Relaxed structures from a DFT study of the etch step (*Si)2(*SiH)SiH + H2O(g) + NH3(g) → (*Si)2(*SiH)Si(OH) + H2(g) + NH3(g) (H2O replacing H, with NH3 as the proton's relay) on Si(100)-(2×1), with one H on each dimer atom

They can include metastable forms and reference structures, such as a clean host or a free molecule. Learned potentials proposed many of the starting structures, and made any amorphous part.

A slab (H24OSi56), relaxed in r2SCAN+rVV10 with the first 32 atoms held:
81
Lattice="10.8715 0 0 0 10.8715 0 0 0 27.5" pbc="T T F"
H 0.806 0.806 6.005
H 6.239 0.804 6
H 1.912 1.912 6.005
H 7.35 1.914 6
H 3.524 3.524 6.005
H 8.957 3.522 6
H 4.63 4.63 6.005
H 10.068 4.632 6
H 0.804 6.239 6
H 6.242 6.242 6.005
H 7.348 7.348 6.005
H 1.914 7.35 6
H 3.522 8.957 6
H 8.959 8.959 6.005
H 4.632 10.068 6
H 10.066 10.066 6.005
Si 0 0 6.928
Si 5.436 0 6.928
Si 2.718 2.718 6.928
Si 8.154 2.718 6.928
Si 0 5.436 6.928
Si 5.436 5.436 6.928
Si 2.718 8.154 6.928
Si 8.154 8.154 6.928
Si 4.077 1.359 8.287
Si 9.513 1.359 8.287
Si 1.359 4.077 8.287
Si 6.795 4.077 8.287
Si 4.077 6.795 8.287
Si 9.513 6.795 8.287
Si 1.359 9.513 8.287
Si 6.795 9.513 8.287
Si 8.131 0.023 9.643
Si 5.46 2.694 9.643
Si 10.848 2.742 9.643
Si 8.174 5.413 9.643
Si 2.695 5.459 9.643
Si 0.024 8.13 9.643
Si 5.412 8.177 9.643
Si 2.74 10.85 9.643
Si 1.36 1.362 10.919
Si 4.079 4.077 10.915
Si 6.791 6.794 10.92
Si 9.513 9.512 10.917
Si 6.796 1.358 11.085
Si 9.51 4.077 11.081
Si 1.359 6.795 11.084
Si 4.076 9.514 11.082
Si 0.002 0 12.233
Si 2.726 2.718 12.235
Si 5.435 5.43 12.237
Si 8.155 8.152 12.232
Si 8.156 2.717 12.485
Si 10.868 5.435 12.48
Si 2.719 8.155 12.483
Si 5.438 10.867 12.484
Si 9.59 1.28 13.725
Si 4.008 1.432 13.725
Si 1.437 4.006 13.719
Si 6.72 4.148 13.728
Si 4.154 6.723 13.725
Si 9.436 6.87 13.724
Si 6.873 9.432 13.726
Si 1.283 9.587 13.725
Si 2.216 0.505 14.94
Si 0.514 2.209 14.934
Si 4.927 3.224 14.941
Si 3.22 4.945 14.949
Si 7.647 5.941 14.944
Si 5.945 7.645 14.948
Si 10.366 8.658 14.945
Si 8.663 10.361 14.944
H 2.588 0.134 16.338
H 0.143 2.589 16.333
H 5.295 2.853 16.341
H 8.029 5.564 16.338
H 5.57 8.025 16.341
H 10.743 8.281 16.34
H 8.285 10.74 16.338
O 2.825 5.478 16.471
H 2.386 4.855 17.055
